Relaxed point defects in La4Ga2O9 (P21/c)

Each is one defect in a periodic cell, named by the atoms that it adds and removes. Nearby atoms may have rearranged, and its site needn't be the most stable one. Unless it was free, the lattice is the bulk crystal's, which may come from another functional.

Ta in place of one Ga atom (Ga15La32O72Ta, charge +2), relaxed in r2SCAN:
120
Lattice="-4.1064 0 -10.9514 7.985 -11.2124 0.0027 -7.985 -11.2124 -0.0027" pbc="T T T"
O -8.783 -14.2 -10.721
O -0.792 -14.187 -10.701
O -5.352 -14.262 -10.516
O -5.334 -3.022 -10.52
La -3.037 -1.388 -10.163
La -3.065 -12.615 -10.121
La -7.111 -12.598 -10.009
La 0.88 -12.621 -9.999
O -5.037 -11.322 -9.853
O 2.93 -11.313 -9.892
O -9.101 -11.192 -9.81
O -5.085 -19.587 -9.743
Ga -3.325 -18.931 -9.684
O -1.114 -11.193 -9.735
O -5.066 -8.403 -9.655
Ga -3.33 -7.714 -9.644
Ga -6.821 -7.762 -9.538
Ga 1.162 -7.745 -9.518
O -3.146 -17.225 -9.001
O -6.991 -6.005 -9.045
O -3.172 -6 -9.001
O -7.012 -17.235 -8.913
La -1.033 -15.849 -8.878
La -1.075 -4.62 -8.883
La -5.101 -15.704 -8.604
La -5.11 -4.494 -8.61
O -2.87 -14.357 -8.397
O -2.867 -3.13 -8.407
O -2.807 -19.974 -8.243
O -7.354 -14.374 -8.205
O 0.642 -14.355 -8.199
O -2.729 -8.759 -8.241
O 0.748 -8.767 -8.014
O -7.273 -8.749 -8.028
La 2.967 -10.128 -7.927
La -5.038 -10.122 -7.804
La -9.087 -10.257 -7.588
La -1.094 -10.271 -7.511
O -6.977 -11.627 -7.415
O -3.141 -11.616 -7.383
O 1.038 -11.608 -7.419
O 4.827 -11.606 -7.435
Ga -3.311 -13.372 -6.88
Ga -3.307 -2.14 -6.896
Ga -6.812 -13.345 -6.766
Ga 1.193 -13.322 -6.761
O -5.06 -14.017 -6.745
O 2.935 -14 -6.736
O -5.085 -16.955 -6.574
O -1.017 -16.776 -6.64
O -5.093 -5.708 -6.58
O -1.069 -5.537 -6.64
La -2.952 -18.137 -6.487
La -3.062 -6.973 -6.422
La 0.807 -6.88 -6.395
La -7.069 -6.996 -6.28
O 3.305 -8.673 -5.887
O -4.795 -8.646 -5.901
O -1.37 -19.794 -5.732
O -1.319 -8.527 -5.724
O -2.747 -13.851 -5.215
O -2.726 -2.591 -5.225
O -7.273 -13.811 -5.053
O 0.701 -13.77 -5.054
La -5.002 -15.47 -4.673
La 2.978 -15.438 -4.672
La -1.058 -15.43 -4.563
La -1.088 -4.21 -4.552
O 0.988 -16.717 -4.369
O 0.959 -5.58 -4.361
O -3.05 -16.863 -4.315
O -3.061 -5.622 -4.324
Ga -5.269 -9.103 -4.192
Ta 2.701 -9.125 -4.206
O 0.949 -8.542 -4.199
O -7.023 -8.445 -4.202
Ga -0.796 -20.268 -4.069
Ga -0.913 -9.056 -4.048
O 2.845 -10.913 -3.787
O -0.974 -10.809 -3.569
O -8.959 -10.802 -3.525
O -5.091 -10.818 -3.545
La -3.015 -12.185 -3.374
La 5.027 -12.233 -3.334
La -7.026 -12.317 -3.157
La 0.861 -12.405 -3.091
O -4.812 -13.696 -2.943
O 3.145 -13.666 -2.916
O 3.363 -8.164 -2.789
O -4.717 -8.063 -2.763
O -1.288 -13.671 -2.717
O -1.312 -2.471 -2.715
O -1.244 -19.266 -2.563
O -1.196 -8.038 -2.551
La 1.025 -17.934 -2.347
La 0.917 -6.605 -2.25
La -2.961 -17.699 -2.067
La -3.072 -6.556 -2.09
O -0.932 -16.419 -1.917
O 2.899 -16.417 -1.921
O -0.949 -5.2 -1.896
O 2.898 -5.228 -1.94
Ga -5.243 -14.677 -1.431
Ga 2.736 -14.668 -1.407
Ga -0.772 -14.708 -1.268
Ga -0.763 -3.477 -1.269
O 0.99 -2.842 -1.294
O 0.979 -14.053 -1.234
O -2.959 -11.238 -1.153
O 4.953 -11.195 -1.144
O -7.02 -11.117 -1.128
O 1.014 -11.087 -1.114
La -1.021 -21.055 -0.859
La -4.953 -9.829 -0.937
La -1.043 -9.832 -0.785
La 3.018 -9.812 -0.676
O 1.265 -19.386 -0.435
O 1.245 -8.127 -0.424
O -3.252 -8.244 -0.263
O 4.636 -8.119 -0.231

Ta in place of one Ga atom (Ga15La32O72Ta), loosely relaxed in r2SCAN:
120
Lattice="-4.1064 0 -10.9514 7.985 -11.2124 0.0027 -7.985 -11.2124 -0.0027" pbc="T T T"
O -8.796 -14.192 -10.71
O -0.786 -14.211 -10.719
O -5.356 -14.263 -10.52
O -5.309 -3.045 -10.516
La -3.039 -1.381 -10.166
La -3.064 -12.616 -10.126
La -7.115 -12.594 -10.008
La 0.897 -12.629 -10.024
O 2.935 -11.319 -9.914
O -5.081 -19.584 -9.772
O -5.039 -11.323 -9.845
O -9.091 -11.192 -9.795
Ga -3.323 -18.938 -9.696
O -1.111 -11.21 -9.743
O -5.052 -8.405 -9.61
Ga -3.316 -7.721 -9.624
Ga -6.803 -7.756 -9.53
Ga 1.167 -7.746 -9.538
O -6.987 -5.97 -9.194
O -3.149 -17.234 -9.005
O -3.153 -6.005 -8.991
O -6.988 -17.231 -8.944
La -1.025 -15.871 -8.875
La -1.059 -4.643 -8.857
La -5.1 -15.708 -8.6
La -5.111 -4.528 -8.591
O -2.864 -14.367 -8.398
O -2.862 -3.135 -8.402
O -2.81 -19.984 -8.253
O -7.356 -14.365 -8.198
O 0.651 -14.376 -8.202
O -2.701 -8.764 -8.229
O 0.74 -8.779 -8.053
O -7.275 -8.737 -8.031
La 2.961 -10.121 -7.942
La -5.023 -10.122 -7.791
O 1.045 -11.627 -7.455
La -1.072 -10.275 -7.519
La -9.081 -10.237 -7.548
O -6.976 -11.614 -7.41
O -3.125 -11.622 -7.412
O 4.821 -11.605 -7.418
Ga -3.304 -13.369 -6.89
Ga -3.307 -2.146 -6.892
O -5.058 -13.991 -6.755
Ga -6.811 -13.332 -6.764
Ga 1.196 -13.332 -6.77
O 2.936 -14.016 -6.72
O -5.072 -16.916 -6.578
O -1.039 -16.779 -6.642
O -5.084 -5.756 -6.567
O -1.039 -5.564 -6.631
La -2.957 -18.161 -6.479
La -3.028 -7.004 -6.392
La 0.876 -6.955 -6.34
La -7.142 -7.115 -6.139
O 3.135 -8.594 -5.981
O -4.681 -8.734 -5.889
O -1.27 -19.752 -5.76
O -1.224 -8.54 -5.722
O -2.742 -13.816 -5.22
O -2.701 -2.6 -5.235
O -7.271 -13.785 -5.051
O 0.665 -13.738 -5.071
La 2.979 -15.482 -4.659
La -5.01 -15.439 -4.665
La -1.081 -15.427 -4.56
La -1.063 -4.222 -4.539
O 0.957 -16.655 -4.364
O 0.984 -5.553 -4.374
O -3.079 -16.846 -4.328
O -3.037 -5.638 -4.318
Ga -5.249 -9.082 -4.173
Ta 2.989 -9.085 -4.171
O 1.114 -8.515 -4.206
O -6.916 -8.319 -4.177
Ga -1.932 -20.35 -4.064
Ga -0.719 -9.052 -4.054
O 2.835 -10.843 -3.687
O -0.926 -10.8 -3.567
O -1.043 -21.984 -3.462
O -5.091 -10.817 -3.537
La -3.006 -12.152 -3.379
La 5.01 -12.22 -3.342
La -7.078 -12.222 -3.188
La 0.877 -12.394 -3.099
O -4.793 -13.662 -2.945
O 3.119 -13.676 -2.929
O -1.286 -13.655 -2.715
O -4.587 -8.121 -2.727
O -1.326 -2.478 -2.712
O -1.291 -19.258 -2.568
O -1.13 -8.05 -2.559
O 3.158 -8.034 -2.642
La 0.963 -18.014 -2.416
La 0.981 -6.672 -2.292
La -2.994 -17.712 -2.076
La -3.037 -6.568 -2.071
O 2.912 -16.439 -1.967
O -0.968 -16.413 -1.934
O -0.91 -5.201 -1.917
O 2.889 -5.182 -1.942
Ga 2.729 -14.702 -1.424
Ga -5.251 -14.635 -1.437
Ga -0.778 -14.712 -1.276
Ga -0.739 -3.483 -1.278
O 0.99 -2.784 -1.311
O 0.977 -14.07 -1.23
O -2.946 -11.245 -1.149
O 4.939 -11.218 -1.13
O -7.004 -11.105 -1.13
O 1.003 -11.114 -1.093
La -1.016 -21.056 -0.936
La -4.938 -9.827 -0.943
La -1.029 -9.82 -0.781
La 3.004 -9.818 -0.704
O 1.291 -19.387 -0.438
O 1.217 -8.165 -0.396
O -3.194 -8.29 -0.256
O 4.615 -8.134 -0.232

Ta in place of one Ga atom (Ga15La32O72Ta, charge -2), loosely relaxed in r2SCAN:
120
Lattice="-4.1064 0 -10.9514 7.985 -11.2124 0.0027 -7.985 -11.2124 -0.0027" pbc="T T T"
O -8.788 -14.219 -10.711
O -0.787 -14.229 -10.721
O -5.354 -14.272 -10.523
O -5.321 -3.056 -10.525
La -3.075 -12.615 -10.121
La -3.044 -1.373 -10.143
La -7.127 -12.599 -10.01
La 0.886 -12.619 -10.039
O 2.923 -11.327 -9.907
O -5.073 -11.329 -9.827
O -9.074 -11.186 -9.79
O -1.123 -11.229 -9.755
O -5.071 -19.585 -9.749
Ga -3.321 -18.928 -9.68
O -5.066 -8.404 -9.586
Ga 1.163 -7.753 -9.57
Ga -3.325 -7.734 -9.632
Ga -6.816 -7.758 -9.521
O -6.993 -5.97 -9.199
O -6.98 -17.236 -8.971
O -3.162 -17.207 -9.042
O -3.15 -6.015 -9.014
La -1.035 -15.878 -8.866
La -1.051 -4.665 -8.846
La -5.102 -15.725 -8.597
La -5.107 -4.534 -8.602
O -2.862 -14.374 -8.384
O -2.869 -3.185 -8.409
O -2.794 -19.966 -8.237
O -7.366 -14.36 -8.188
O 0.643 -14.38 -8.195
O -2.713 -8.759 -8.225
O 0.724 -8.778 -8.078
O -7.291 -8.734 -8.023
La 2.966 -10.113 -7.928
La -5.038 -10.123 -7.789
La -1.072 -10.272 -7.551
O -3.152 -0.45 -7.575
O -3.14 -11.615 -7.455
O 1.043 -11.624 -7.46
La -9.103 -10.236 -7.515
O -6.989 -11.605 -7.389
Ga -3.303 -13.352 -6.897
Ga -3.299 -2.157 -6.918
O -5.057 -13.97 -6.758
Ga -6.816 -13.324 -6.76
Ga 1.201 -13.327 -6.778
O 2.939 -14.016 -6.742
O -5.079 -16.901 -6.57
O -1.035 -16.779 -6.642
O -5.073 -5.761 -6.58
O -1.043 -5.584 -6.633
La -2.979 -18.173 -6.371
La -3.008 -7.014 -6.384
La 0.912 -7.011 -6.292
La -7.155 -7.098 -6.135
O 3.078 -8.582 -6.03
O -4.668 -8.748 -5.888
O -1.238 -19.756 -5.756
O -1.236 -8.576 -5.721
O -2.697 -2.582 -5.258
O -2.701 -13.727 -5.232
O 0.698 -13.705 -5.067
O -7.268 -13.778 -5.048
La 2.978 -15.475 -4.664
La -5.038 -15.408 -4.659
La -1.062 -15.375 -4.556
La -1.071 -4.21 -4.536
O -3.059 -16.683 -4.377
O 0.964 -16.637 -4.364
O 0.969 -5.524 -4.382
O -3.042 -5.636 -4.32
Ga -5.241 -9.081 -4.17
Ta 3.192 -9.053 -4.182
O 1.133 -8.485 -4.219
O -6.887 -8.284 -4.184
Ga -2.023 -20.377 -4.101
Ga -0.644 -9.064 -4.058
O -5.104 -10.817 -3.539
O -0.919 -10.8 -3.537
O -0.986 -21.985 -3.369
La -2.998 -12.134 -3.371
La 4.961 -12.127 -3.365
O 2.828 -10.785 -3.337
La -7.11 -12.221 -3.16
La 0.935 -12.341 -3.088
O -4.779 -13.656 -2.928
O 3.124 -13.71 -2.943
O -1.292 -13.638 -2.706
O -4.558 -8.139 -2.725
O -1.328 -2.473 -2.729
O -1.226 -19.287 -2.551
O -1.143 -8.065 -2.566
O 3.088 -8.049 -2.56
La 0.936 -18.008 -2.407
La 0.997 -6.72 -2.333
La -3.017 -17.828 -2.245
La -3.024 -6.573 -2.075
O 2.914 -16.456 -1.955
O -0.975 -16.408 -1.978
O 2.883 -5.187 -1.994
O -0.924 -5.203 -1.926
Ga -5.25 -14.658 -1.44
Ga 2.724 -14.714 -1.427
Ga -0.782 -14.72 -1.288
Ga -0.749 -3.48 -1.295
O 0.99 -2.798 -1.299
O 0.977 -14.076 -1.231
O -2.96 -11.247 -1.137
O 4.96 -11.242 -1.111
O -6.98 -11.11 -1.096
O 0.933 -11.139 -1.042
La -1.027 -21.06 -0.947
La -4.945 -9.824 -0.932
La -1.043 -9.818 -0.779
La 2.983 -9.848 -0.811
O 1.32 -19.365 -0.419
O 1.17 -8.201 -0.399
O 4.635 -8.187 -0.257
O -3.195 -8.285 -0.249

Ta in place of one Ga atom (Ga15La32O72Ta, charge -4), loosely relaxed in r2SCAN:
120
Lattice="-4.1064 0 -10.9514 7.985 -11.2124 0.0027 -7.985 -11.2124 -0.0027" pbc="T T T"
O -8.829 -14.167 -10.695
O -0.866 -14.228 -10.666
O -5.365 -14.296 -10.529
O -5.295 -3.036 -10.501
La -3.041 -12.633 -10.151
La -3.043 -1.395 -10.158
La -7.091 -12.585 -10.029
La 0.899 -12.625 -10.039
O 3.017 -11.311 -9.988
O -5.032 -11.336 -9.873
O -5.079 -19.545 -9.77
O -9.096 -11.192 -9.794
O -1.166 -11.219 -9.762
Ga -3.318 -18.919 -9.696
O -5.03 -8.395 -9.63
Ga -6.781 -7.758 -9.565
Ga -3.293 -7.709 -9.607
Ga 1.159 -7.699 -9.579
O -6.999 -5.991 -9.173
O -7.029 -17.166 -9.038
O -3.175 -17.206 -9.045
O -3.152 -5.988 -8.975
La -1.132 -4.598 -8.85
La -1.031 -15.866 -8.842
La -5.101 -15.692 -8.603
La -5.199 -4.451 -8.496
O -2.905 -14.372 -8.368
O -2.774 -19.954 -8.261
O 0.667 -14.403 -8.292
O -2.978 -3.119 -8.335
O -7.367 -14.366 -8.212
O -2.704 -8.759 -8.193
O -7.281 -8.77 -8.095
O 0.695 -8.672 -8.079
La 2.922 -10.114 -7.988
O 1.086 -11.55 -7.895
La -4.988 -10.119 -7.854
La -9.088 -10.259 -7.573
O -6.951 -11.594 -7.54
La -1.008 -10.296 -7.507
O 4.791 -11.595 -7.448
O -3.142 -11.61 -7.349
Ga -3.29 -13.365 -6.855
Ga -3.532 -2.095 -6.859
Ga -6.831 -13.283 -6.812
O -5.089 -13.96 -6.725
Ga 0.731 -13.166 -6.748
O -1.09 -5.508 -6.657
O -5.057 -16.929 -6.596
O -1.065 -16.848 -6.643
O 2.686 -13.871 -6.645
O -5.059 -5.753 -6.547
La -2.983 -18.233 -6.41
La 0.824 -6.871 -6.385
La -3.012 -7.018 -6.338
La -7.126 -7.174 -6.149
O 3.067 -8.78 -5.988
O -4.703 -8.741 -5.911
O -1.23 -19.802 -5.789
O -1.087 -8.578 -5.663
O -2.822 -13.909 -5.181
O -7.509 -13.508 -5.155
O -2.865 -2.56 -5.223
La -4.933 -15.447 -4.659
La 2.897 -15.41 -4.613
La -1.128 -4.109 -4.568
La -0.974 -15.408 -4.543
O 0.934 -16.873 -4.401
O -3.068 -16.909 -4.335
O 0.973 -14.228 -4.29
O 1.341 -7.664 -4.314
O -2.981 -5.687 -4.316
O 0.934 -5.12 -4.32
Ga -5.251 -9.135 -4.195
Ta 2.665 -9.079 -4.163
O -6.931 -8.435 -4.185
Ga -1.903 -20.381 -4.057
Ga -0.239 -9.26 -4.101
O -5.086 -10.858 -3.56
O -0.972 -21.979 -3.391
La -2.997 -12.169 -3.382
O 2.912 -10.832 -3.386
La 4.984 -12.136 -3.338
O -1.094 -10.814 -3.323
La -7.082 -12.259 -3.181
La 0.92 -12.292 -3.167
O -4.855 -13.664 -2.946
O 3.326 -13.689 -2.781
O -4.579 -8.165 -2.759
O -1.422 -13.718 -2.67
O -1.308 -2.449 -2.703
O -1.213 -19.266 -2.558
O -0.917 -8.099 -2.636
O 3.065 -8.133 -2.563
La 0.982 -18.067 -2.435
La 0.984 -6.571 -2.28
La -2.972 -6.624 -2.165
La -3 -17.815 -2.138
O -0.946 -16.463 -1.924
O 2.925 -16.475 -1.944
O -4.996 -16.389 -1.908
O -0.993 -5.202 -1.854
Ga 2.717 -14.728 -1.398
Ga -5.246 -14.639 -1.431
Ga -0.762 -14.743 -1.294
Ga -0.778 -3.478 -1.268
O 0.979 -2.849 -1.28
O 0.971 -14.066 -1.222
O -3.004 -11.272 -1.112
O 4.999 -11.19 -1.106
O -6.946 -11.13 -1.131
O 0.985 -11.129 -1.07
La -0.984 -21.07 -0.944
La -4.928 -9.847 -0.946
La -1.015 -9.838 -0.9
La 2.999 -9.84 -0.785
O 1.322 -19.41 -0.418
O 1.274 -8.109 -0.369
O -3.155 -8.289 -0.302
O 4.662 -8.165 -0.269

Ta in place of one Ga atom (Ga15La32O72Ta, charge -3, atomic moments summing to 0.6 μB), loosely relaxed in r2SCAN:
120
Lattice="-4.1064 0 -10.9514 7.985 -11.2124 0.0027 -7.985 -11.2124 -0.0027" pbc="T T T"
O -8.828 -14.194 -10.688
O -0.833 -14.21 -10.677
O -5.387 -14.288 -10.524
O -5.278 -3.036 -10.53
La -3.04 -1.391 -10.161
La -3.048 -12.615 -10.119
La 0.921 -12.61 -10.056
La -7.112 -12.596 -10.012
O 3.028 -11.29 -10.004
O -5.095 -19.541 -9.785
O -5.064 -11.332 -9.837
O -9.081 -11.196 -9.794
O -1.158 -11.199 -9.792
Ga -3.328 -18.916 -9.702
O -5.05 -8.404 -9.617
Ga -3.312 -7.716 -9.616
Ga 1.143 -7.701 -9.557
Ga -6.797 -7.752 -9.537
O -6.984 -5.973 -9.192
O -7.014 -17.172 -8.997
O -3.171 -17.207 -9.034
O -3.144 -6.006 -8.967
La -1.006 -15.843 -8.857
La -1.107 -4.618 -8.805
La -5.107 -15.702 -8.598
La -5.191 -4.426 -8.504
O -2.871 -14.374 -8.377
O -2.77 -19.948 -8.273
O 0.689 -14.375 -8.29
O -2.969 -3.131 -8.347
O -7.382 -14.34 -8.188
O -2.722 -8.777 -8.22
O -7.281 -8.767 -8.064
La 2.948 -10.105 -8
O 0.706 -8.686 -8.049
O 1.103 -11.523 -7.919
La -5 -10.12 -7.809
La -1.024 -10.31 -7.568
La -9.1 -10.248 -7.552
O 4.802 -11.606 -7.472
O -6.975 -11.596 -7.399
O -3.135 -11.619 -7.398
Ga -3.264 -13.368 -6.867
Ga -3.489 -2.107 -6.859
O -5.053 -13.967 -6.774
Ga -6.804 -13.314 -6.764
Ga 0.77 -13.138 -6.743
O -5.072 -16.907 -6.577
O -1.031 -16.803 -6.646
O 2.721 -13.854 -6.628
O -5.081 -5.727 -6.554
O -1.04 -5.565 -6.621
La -2.959 -18.16 -6.442
La -3.038 -6.985 -6.379
La 0.897 -6.984 -6.288
La -7.121 -7.169 -6.13
O 3.104 -8.601 -6.037
O -4.718 -8.708 -5.905
O -1.258 -19.769 -5.775
O -1.243 -8.572 -5.714
O -2.822 -13.866 -5.174
O -2.765 -2.591 -5.247
O -7.277 -13.765 -5.059
La -4.976 -15.413 -4.67
La -0.99 -15.402 -4.551
La 2.886 -15.424 -4.623
La -1.096 -4.201 -4.54
O 0.93 -16.871 -4.391
O 0.977 -5.508 -4.369
O -3.078 -16.813 -4.338
O 0.966 -14.231 -4.336
O -2.985 -5.676 -4.299
Ga -5.242 -9.107 -4.182
Ta 3.129 -9.053 -4.194
O 1.126 -8.483 -4.218
O -6.937 -8.44 -4.164
Ga -1.95 -20.37 -4.087
Ga -0.671 -9.054 -4.05
O -5.056 -10.841 -3.573
O -0.947 -10.762 -3.45
O -0.993 -21.972 -3.44
La -2.983 -12.157 -3.385
La 4.986 -12.151 -3.365
O 2.847 -10.783 -3.429
La -7.078 -12.222 -3.194
La 0.931 -12.372 -3.118
O -4.794 -13.654 -2.927
O 3.278 -13.659 -2.793
O -1.362 -13.646 -2.664
O -4.579 -8.136 -2.743
O -1.302 -2.45 -2.733
O -1.279 -19.263 -2.586
O -1.124 -8.034 -2.558
O 3.129 -8.009 -2.611
La 0.954 -18.061 -2.436
La 0.997 -6.692 -2.325
La -3.002 -17.743 -2.134
La -3.032 -6.557 -2.091
O -0.95 -16.422 -1.941
O 2.884 -16.449 -1.945
O -0.923 -5.187 -1.932
O 2.901 -5.176 -1.941
Ga 2.714 -14.709 -1.39
Ga -5.251 -14.638 -1.43
Ga -0.769 -14.717 -1.284
Ga -0.742 -3.47 -1.297
O 0.993 -2.789 -1.322
O 0.971 -14.056 -1.186
O -6.944 -11.113 -1.155
O -2.967 -11.251 -1.131
O 4.987 -11.166 -1.14
La -0.984 -21.059 -0.967
O 0.965 -11.118 -1.041
La -4.926 -9.829 -0.94
La -1.024 -9.835 -0.804
La 2.992 -9.828 -0.801
O 1.296 -19.409 -0.43
O 1.206 -8.158 -0.394
O -3.198 -8.276 -0.262
O 4.593 -8.119 -0.241

Ta in place of one Ga atom (Ga15La32O72Ta, charge -1, atomic moments summing to 0.6 μB), loosely relaxed in r2SCAN:
120
Lattice="-4.1064 0 -10.9514 7.985 -11.2124 0.0027 -7.985 -11.2124 -0.0027" pbc="T T T"
O -8.802 -14.2 -10.709
O -0.789 -14.22 -10.722
O -5.359 -14.267 -10.523
O -5.317 -3.052 -10.521
La -3.043 -1.378 -10.159
La -3.072 -12.614 -10.128
La -7.123 -12.598 -10.011
La 0.889 -12.621 -10.034
O 2.93 -11.323 -9.913
O -5.079 -19.584 -9.764
O -5.061 -11.327 -9.832
O -9.086 -11.188 -9.794
O -1.121 -11.219 -9.759
Ga -3.325 -18.933 -9.692
O -5.06 -8.404 -9.603
Ga -3.32 -7.728 -9.63
Ga 1.16 -7.75 -9.555
Ga -6.811 -7.758 -9.528
O -6.991 -5.973 -9.189
O -6.988 -17.231 -8.968
O -3.157 -17.225 -9.014
O -3.152 -6.011 -8.999
La -1.03 -15.873 -8.872
La -1.06 -4.65 -8.844
La -5.106 -15.716 -8.601
La -5.111 -4.53 -8.595
O -2.864 -14.371 -8.392
O -2.871 -3.155 -8.405
O -2.801 -19.974 -8.251
O -7.363 -14.362 -8.194
O 0.644 -14.379 -8.201
O -2.716 -8.763 -8.226
O 0.728 -8.776 -8.067
O -7.281 -8.737 -8.028
La 2.959 -10.115 -7.936
La -5.028 -10.122 -7.791
O 1.04 -11.627 -7.465
O 4.826 -11.628 -7.481
La -1.074 -10.271 -7.543
La -9.091 -10.236 -7.537
O -6.984 -11.61 -7.404
O -3.131 -11.62 -7.427
Ga -3.306 -13.363 -6.894
Ga -3.308 -2.15 -6.902
O -5.061 -13.981 -6.76
Ga -6.816 -13.326 -6.763
Ga 1.192 -13.33 -6.777
O 2.932 -14.014 -6.731
O -5.073 -16.908 -6.577
O -1.044 -16.78 -6.644
O -5.078 -5.76 -6.573
O -1.039 -5.574 -6.63
La -2.972 -18.171 -6.436
La -3.013 -7.011 -6.388
La 0.896 -6.991 -6.302
La -7.149 -7.102 -6.142
O 3.1 -8.591 -6.021
O -4.676 -8.738 -5.89
O -1.255 -19.754 -5.76
O -1.228 -8.561 -5.723
O -2.735 -13.786 -5.224
O -2.707 -2.594 -5.243
O -7.274 -13.777 -5.051
O 0.672 -13.717 -5.071
La 2.98 -15.477 -4.662
La -5.015 -15.424 -4.664
La -1.073 -15.406 -4.557
La -1.068 -4.218 -4.535
O 0.959 -16.645 -4.366
O 0.982 -5.528 -4.377
O -3.068 -16.78 -4.347
O -3.043 -5.638 -4.321
Ga -5.247 -9.08 -4.174
Ta 3.117 -9.058 -4.178
O 1.129 -8.491 -4.212
O -6.904 -8.3 -4.186
Ga -1.952 -20.365 -4.076
Ga -0.665 -9.06 -4.058
O -0.925 -10.802 -3.555
O -5.099 -10.815 -3.538
O -1.013 -21.98 -3.434
La 4.975 -12.163 -3.36
La -3.003 -12.143 -3.378
O 2.826 -10.796 -3.431
La -7.095 -12.222 -3.176
La 0.909 -12.358 -3.094
O -4.79 -13.658 -2.938
O 3.124 -13.695 -2.937
O -1.296 -13.65 -2.713
O -4.583 -8.126 -2.726
O -1.335 -2.466 -2.72
O -1.262 -19.27 -2.569
O -1.137 -8.061 -2.563
O 3.124 -8.03 -2.59
La 0.953 -18.011 -2.416
La 0.994 -6.702 -2.319
La -3.005 -17.762 -2.139
La -3.028 -6.571 -2.079
O 2.911 -16.449 -1.963
O 2.894 -5.183 -1.959
O -0.975 -16.413 -1.948
O -0.92 -5.199 -1.929
Ga 2.724 -14.71 -1.428
Ga -5.255 -14.644 -1.438
Ga -0.782 -14.714 -1.284
Ga -0.751 -3.479 -1.29
O 0.985 -2.79 -1.309
O 0.975 -14.073 -1.235
O -2.957 -11.245 -1.145
O 4.958 -11.233 -1.123
O -6.998 -11.106 -1.118
O 0.955 -11.13 -1.06
La -1.025 -21.059 -0.938
La -4.947 -9.827 -0.942
La -1.036 -9.82 -0.781
La 2.987 -9.839 -0.785
O 1.299 -19.376 -0.433
O 1.196 -8.185 -0.398
O -3.201 -8.286 -0.253
O 4.628 -8.165 -0.248

Ta in place of one Ga atom (Ga15La32O72Ta, charge +1, atomic moments summing to 0.5 μB), loosely relaxed in r2SCAN:
120
Lattice="-4.1064 0 -10.9514 7.985 -11.2124 0.0027 -7.985 -11.2124 -0.0027" pbc="T T T"
O -8.777 -14.2 -10.708
O -0.803 -14.21 -10.7
O -5.341 -14.258 -10.529
O -5.336 -3.046 -10.522
La -3.036 -1.39 -10.157
La -3.063 -12.623 -10.136
La -7.105 -12.597 -10.017
La 0.869 -12.627 -10.004
O -5.032 -11.325 -9.854
O 2.923 -11.34 -9.905
O -9.092 -11.192 -9.819
O -5.082 -19.605 -9.734
Ga -3.327 -18.942 -9.668
O -1.129 -11.219 -9.734
O -5.088 -8.405 -9.637
Ga -3.351 -7.722 -9.617
Ga -6.837 -7.764 -9.533
Ga 1.165 -7.745 -9.54
O -3.159 -17.232 -8.997
O -7.003 -6.013 -9.023
O -3.17 -6.009 -8.978
O -6.994 -17.233 -8.941
La -1.049 -15.868 -8.853
La -1.062 -4.635 -8.861
La -5.103 -15.708 -8.602
La -5.111 -4.506 -8.599
O -2.868 -14.356 -8.395
O -2.867 -3.142 -8.404
O -2.812 -19.984 -8.227
O -7.351 -14.37 -8.205
O 0.639 -14.381 -8.191
O -2.764 -8.771 -8.212
O 0.689 -8.774 -8.071
O -7.289 -8.753 -8.028
La 2.938 -10.146 -7.926
La -5.038 -10.122 -7.805
La -9.091 -10.268 -7.594
O 4.823 -11.618 -7.45
La -1.098 -10.276 -7.519
O -6.98 -11.622 -7.431
O -3.149 -11.61 -7.374
O 1.018 -11.634 -7.436
Ga -3.307 -13.365 -6.882
Ga -3.307 -2.147 -6.895
O -5.058 -13.997 -6.751
Ga -6.811 -13.333 -6.772
Ga 1.188 -13.339 -6.761
O 2.934 -14.006 -6.735
O -5.075 -16.92 -6.572
O -1.051 -16.806 -6.627
O -5.093 -5.717 -6.573
O -1.062 -5.55 -6.635
La -3.008 -18.199 -6.424
La -3.047 -6.981 -6.404
La 0.854 -6.919 -6.369
La -7.083 -7.004 -6.273
O 3.021 -8.622 -6.026
O -4.804 -8.651 -5.898
O -1.332 -19.808 -5.753
O -1.294 -8.54 -5.725
O -2.732 -13.829 -5.218
O -2.718 -2.592 -5.228
O -7.268 -13.778 -5.056
O 0.707 -13.78 -5.051
La 2.98 -15.457 -4.67
La -5.004 -15.439 -4.675
La -1.074 -15.436 -4.554
La -1.064 -4.213 -4.552
O 0.976 -16.719 -4.366
O 0.979 -5.501 -4.363
O -3.067 -16.854 -4.332
O -3.052 -5.625 -4.323
Ga -5.278 -9.099 -4.188
Ta 2.787 -9.065 -4.207
O -7.031 -8.446 -4.196
O 1.002 -8.337 -4.209
Ga -0.813 -20.277 -4.07
Ga -0.784 -9.025 -4.056
O 2.973 -10.846 -3.774
O -0.903 -10.788 -3.588
O -8.929 -10.809 -3.51
O -5.082 -10.812 -3.54
La -2.982 -12.158 -3.385
La 5.049 -12.22 -3.339
La 0.908 -12.375 -3.116
La -7.016 -12.321 -3.145
O -4.786 -13.668 -2.926
O 3.16 -13.664 -2.919
O -4.728 -8.058 -2.76
O -1.271 -13.644 -2.726
O -1.281 -2.47 -2.714
O -1.22 -19.277 -2.552
O 3.091 -8.116 -2.604
O -1.188 -8.054 -2.545
La 1.011 -17.937 -2.343
La 0.96 -6.641 -2.271
La -3.016 -17.777 -2.134
La -3.056 -6.563 -2.099
O -0.973 -16.415 -1.949
O 2.903 -16.418 -1.944
O -0.955 -5.206 -1.909
O 2.922 -5.211 -1.943
Ga -5.222 -14.67 -1.426
Ga 2.738 -14.674 -1.415
Ga -0.778 -14.71 -1.288
O 0.98 -14.061 -1.261
Ga -0.747 -3.494 -1.272
O 1.005 -2.846 -1.28
O -2.946 -11.23 -1.164
O 4.958 -11.215 -1.135
O -7.008 -11.117 -1.12
O 1.013 -11.101 -1.121
La -1.028 -21.071 -0.851
La -4.951 -9.826 -0.941
La -1.024 -9.823 -0.783
La 3.01 -9.808 -0.688
O 1.275 -19.38 -0.421
O 1.205 -8.156 -0.384
O -3.261 -8.233 -0.262
O 4.671 -8.147 -0.256
